Relaxed structures from a DFT study of HfCl4 adsorbed on bare Ni(100)

They can include metastable forms and reference structures, such as a clean host or a free molecule. Learned potentials proposed many of the starting structures, and made any amorphous part.

A slab (Cl4HfNi64, net moment 48.1 μB), relaxed in r2SCAN+rVV10 with the first 32 atoms held:
69
Lattice="9.8011 0 0 0 9.8011 0 0 0 26" pbc="T T F"
Ni 1.225 1.225 5
Ni 3.675 1.225 5
Ni 6.126 1.225 5
Ni 8.576 1.225 5
Ni 1.225 3.675 5
Ni 3.675 3.675 5
Ni 6.126 3.675 5
Ni 8.576 3.675 5
Ni 1.225 6.126 5
Ni 3.675 6.126 5
Ni 6.126 6.126 5
Ni 8.576 6.126 5
Ni 1.225 8.576 5
Ni 3.675 8.576 5
Ni 6.126 8.576 5
Ni 8.576 8.576 5
Ni 0 0 6.733
Ni 2.45 0 6.733
Ni 4.901 0 6.733
Ni 7.351 0 6.733
Ni 0 2.45 6.733
Ni 2.45 2.45 6.733
Ni 4.901 2.45 6.733
Ni 7.351 2.45 6.733
Ni 0 4.901 6.733
Ni 2.45 4.901 6.733
Ni 4.901 4.901 6.733
Ni 7.351 4.901 6.733
Ni 0 7.351 6.733
Ni 2.45 7.351 6.733
Ni 4.901 7.351 6.733
Ni 7.351 7.351 6.733
Ni 1.22 1.22 8.465
Ni 3.673 1.226 8.48
Ni 6.132 1.238 8.506
Ni 8.571 1.231 8.508
Ni 1.226 3.673 8.48
Ni 3.658 3.658 8.461
Ni 6.148 3.654 8.476
Ni 8.586 3.664 8.511
Ni 1.237 6.132 8.506
Ni 3.654 6.148 8.476
Ni 6.15 6.149 8.495
Ni 8.575 6.126 8.51
Ni 1.231 8.571 8.508
Ni 3.664 8.586 8.511
Ni 6.126 8.575 8.511
Ni 8.561 8.561 8.52
Ni 4.899 4.898 10.059
Ni 0.001 0.001 10.157
Ni 2.434 0.036 10.152
Ni 4.907 0.045 10.155
Ni 7.348 0.017 10.183
Ni 0.036 2.434 10.152
Ni 2.448 2.448 10.157
Ni 4.873 2.484 10.157
Ni 0.046 4.907 10.155
Ni 2.484 4.873 10.157
Ni 7.339 4.926 10.207
Ni 0.017 7.348 10.183
Ni 4.926 7.338 10.207
Ni 7.341 2.415 10.288
Ni 2.415 7.341 10.288
Ni 7.339 7.339 10.339
Cl 7.5 3.849 12.247
Hf 5.612 5.613 12.248
Cl 3.85 7.502 12.249
Cl 7.337 7.335 12.63
Cl 4.444 4.444 13.902

A slab (Cl4HfNi64, net moment 48.2 μB), relaxed in r2SCAN+rVV10 with the first 32 atoms held:
69
Lattice="9.8011 0 0 0 9.8011 0 0 0 26" pbc="T T F"
Ni 1.225 1.225 5
Ni 3.675 1.225 5
Ni 6.126 1.225 5
Ni 8.576 1.225 5
Ni 1.225 3.675 5
Ni 3.675 3.675 5
Ni 6.126 3.675 5
Ni 8.576 3.675 5
Ni 1.225 6.126 5
Ni 3.675 6.126 5
Ni 6.126 6.126 5
Ni 8.576 6.126 5
Ni 1.225 8.576 5
Ni 3.675 8.576 5
Ni 6.126 8.576 5
Ni 8.576 8.576 5
Ni 0 0 6.733
Ni 2.45 0 6.733
Ni 4.901 0 6.733
Ni 7.351 0 6.733
Ni 0 2.45 6.733
Ni 2.45 2.45 6.733
Ni 4.901 2.45 6.733
Ni 7.351 2.45 6.733
Ni 0 4.901 6.733
Ni 2.45 4.901 6.733
Ni 4.901 4.901 6.733
Ni 7.351 4.901 6.733
Ni 0 7.351 6.733
Ni 2.45 7.351 6.733
Ni 4.901 7.351 6.733
Ni 7.351 7.351 6.733
Ni 1.233 1.228 8.514
Ni 3.669 1.239 8.511
Ni 6.135 1.226 8.479
Ni 8.586 1.216 8.478
Ni 1.201 3.639 8.475
Ni 3.694 3.646 8.485
Ni 6.132 3.68 8.511
Ni 8.578 3.675 8.497
Ni 3.714 6.144 8.488
Ni 6.112 6.124 8.518
Ni 8.565 6.125 8.486
Ni 1.206 6.168 8.464
Ni 1.233 8.582 8.509
Ni 3.671 8.574 8.526
Ni 6.109 8.563 8.505
Ni 8.57 8.577 8.483
Ni 2.429 4.909 9.98
Ni 2.445 0.022 10.16
Ni 4.915 0.019 10.154
Ni 7.351 -0.001 10.157
Ni 4.92 2.417 10.185
Ni 7.362 2.434 10.155
Ni 9.775 2.449 10.176
Ni 0.034 4.909 10.168
Ni 7.382 4.908 10.163
Ni 7.36 7.354 10.163
Ni 9.769 7.355 10.166
Ni 9.793 9.798 10.159
Ni 2.461 2.493 10.334
Ni 4.889 4.893 10.272
Ni 2.373 7.32 10.275
Ni 4.937 7.361 10.289
Cl 3.598 7.391 12.242
Hf 2.752 4.91 12.268
Cl 5.162 4.402 12.519
Cl 2.283 2.507 12.607
Cl 0.887 5.632 13.505

A slab (Cl4HfNi64, net moment 39.9 μB), relaxed in rev-vdW-DF2 with the first 32 atoms held:
69
Lattice="9.8913 0 0 0 9.8913 0 0 0 26.2392" pbc="T T F"
Ni 1.236 1.236 5.046
Ni 3.709 1.236 5.046
Ni 6.182 1.236 5.046
Ni 8.655 1.236 5.046
Ni 1.236 3.709 5.046
Ni 3.709 3.709 5.046
Ni 6.182 3.709 5.046
Ni 8.655 3.709 5.046
Ni 1.236 6.182 5.046
Ni 3.709 6.182 5.046
Ni 6.182 6.182 5.046
Ni 8.655 6.182 5.046
Ni 1.236 8.655 5.046
Ni 3.709 8.655 5.046
Ni 6.182 8.655 5.046
Ni 8.655 8.655 5.046
Ni 0 0 6.795
Ni 2.473 0 6.795
Ni 4.946 0 6.795
Ni 7.419 0 6.795
Ni 0 2.473 6.795
Ni 2.473 2.473 6.795
Ni 4.946 2.473 6.795
Ni 7.419 2.473 6.795
Ni 0 4.946 6.795
Ni 2.473 4.946 6.795
Ni 4.946 4.946 6.795
Ni 7.419 4.946 6.795
Ni 0 7.419 6.795
Ni 2.473 7.419 6.795
Ni 4.946 7.419 6.795
Ni 7.419 7.419 6.795
Ni 1.202 3.675 8.547
Ni 3.744 3.675 8.547
Ni 1.202 6.217 8.547
Ni 3.744 6.217 8.547
Ni 1.25 1.24 8.579
Ni 3.696 1.24 8.579
Ni 6.179 1.24 8.553
Ni 8.658 1.239 8.553
Ni 6.178 3.722 8.579
Ni 8.659 3.722 8.579
Ni 6.178 6.169 8.579
Ni 8.659 6.169 8.579
Ni 1.25 8.651 8.579
Ni 3.696 8.651 8.579
Ni 6.179 8.652 8.553
Ni 8.658 8.652 8.553
Ni 2.473 4.946 10.008
Ni 2.473 0 10.259
Ni 4.955 0 10.251
Ni 7.419 0.001 10.25
Ni 9.882 0 10.251
Ni 4.972 2.446 10.256
Ni 9.864 2.446 10.255
Ni 7.418 2.464 10.251
Ni 7.418 4.946 10.259
Ni 4.972 7.445 10.256
Ni 7.418 7.428 10.251
Ni 9.865 7.445 10.256
Ni 2.473 2.495 10.405
Ni 0.023 4.946 10.405
Ni 4.922 4.946 10.406
Ni 2.473 7.396 10.406
Hf 2.473 4.946 12.307
Cl 2.473 2.495 12.708
Cl 0.022 4.946 12.707
Cl 4.923 4.945 12.707
Cl 2.474 7.395 12.709

A slab (Cl4HfNi64, net moment 40.1 μB), relaxed in vdW-DF2 with the first 32 atoms held:
69
Lattice="10.2343 0 0 0 10.2343 0 0 0 27.1492" pbc="T T F"
Ni 1.279 1.279 5.221
Ni 3.837 1.279 5.221
Ni 6.397 1.279 5.221
Ni 8.955 1.279 5.221
Ni 1.279 3.837 5.221
Ni 3.837 3.837 5.221
Ni 6.397 3.837 5.221
Ni 8.955 3.837 5.221
Ni 1.279 6.397 5.221
Ni 3.837 6.397 5.221
Ni 6.397 6.397 5.221
Ni 8.955 6.397 5.221
Ni 1.279 8.955 5.221
Ni 3.837 8.955 5.221
Ni 6.397 8.955 5.221
Ni 8.955 8.955 5.221
Ni 0 0 7.031
Ni 2.558 0 7.031
Ni 5.118 0 7.031
Ni 7.676 0 7.031
Ni 0 2.558 7.031
Ni 2.558 2.558 7.031
Ni 5.118 2.558 7.031
Ni 7.676 2.558 7.031
Ni 0 5.118 7.031
Ni 2.558 5.118 7.031
Ni 5.118 5.118 7.031
Ni 7.676 5.118 7.031
Ni 0 7.676 7.031
Ni 2.558 7.676 7.031
Ni 5.118 7.676 7.031
Ni 7.676 7.676 7.031
Ni 6.395 1.281 8.846
Ni 8.956 1.28 8.846
Ni 6.395 8.954 8.846
Ni 8.956 8.954 8.846
Ni 1.295 1.288 8.875
Ni 3.822 1.288 8.875
Ni 1.252 3.811 8.86
Ni 3.865 3.811 8.859
Ni 6.388 3.854 8.875
Ni 8.963 3.854 8.875
Ni 1.252 6.424 8.86
Ni 3.865 6.424 8.86
Ni 6.388 6.381 8.875
Ni 8.963 6.381 8.875
Ni 1.295 8.947 8.875
Ni 3.822 8.947 8.875
Ni 2.559 5.117 10.424
Ni 2.559 0 10.595
Ni 5.126 0 10.595
Ni 7.676 0.001 10.598
Ni 10.226 0 10.596
Ni 5.151 2.525 10.59
Ni 10.201 2.525 10.59
Ni 7.676 2.551 10.595
Ni 7.676 5.117 10.595
Ni 5.151 7.709 10.591
Ni 7.676 7.684 10.596
Ni 10.201 7.709 10.591
Ni 2.559 2.559 10.776
Ni 0.001 5.117 10.776
Ni 5.115 5.117 10.777
Ni 2.559 7.675 10.777
Hf 2.559 5.117 12.804
Cl 2.559 2.632 13.216
Cl 0.074 5.117 13.215
Cl 5.044 5.117 13.215
Cl 2.559 7.601 13.216
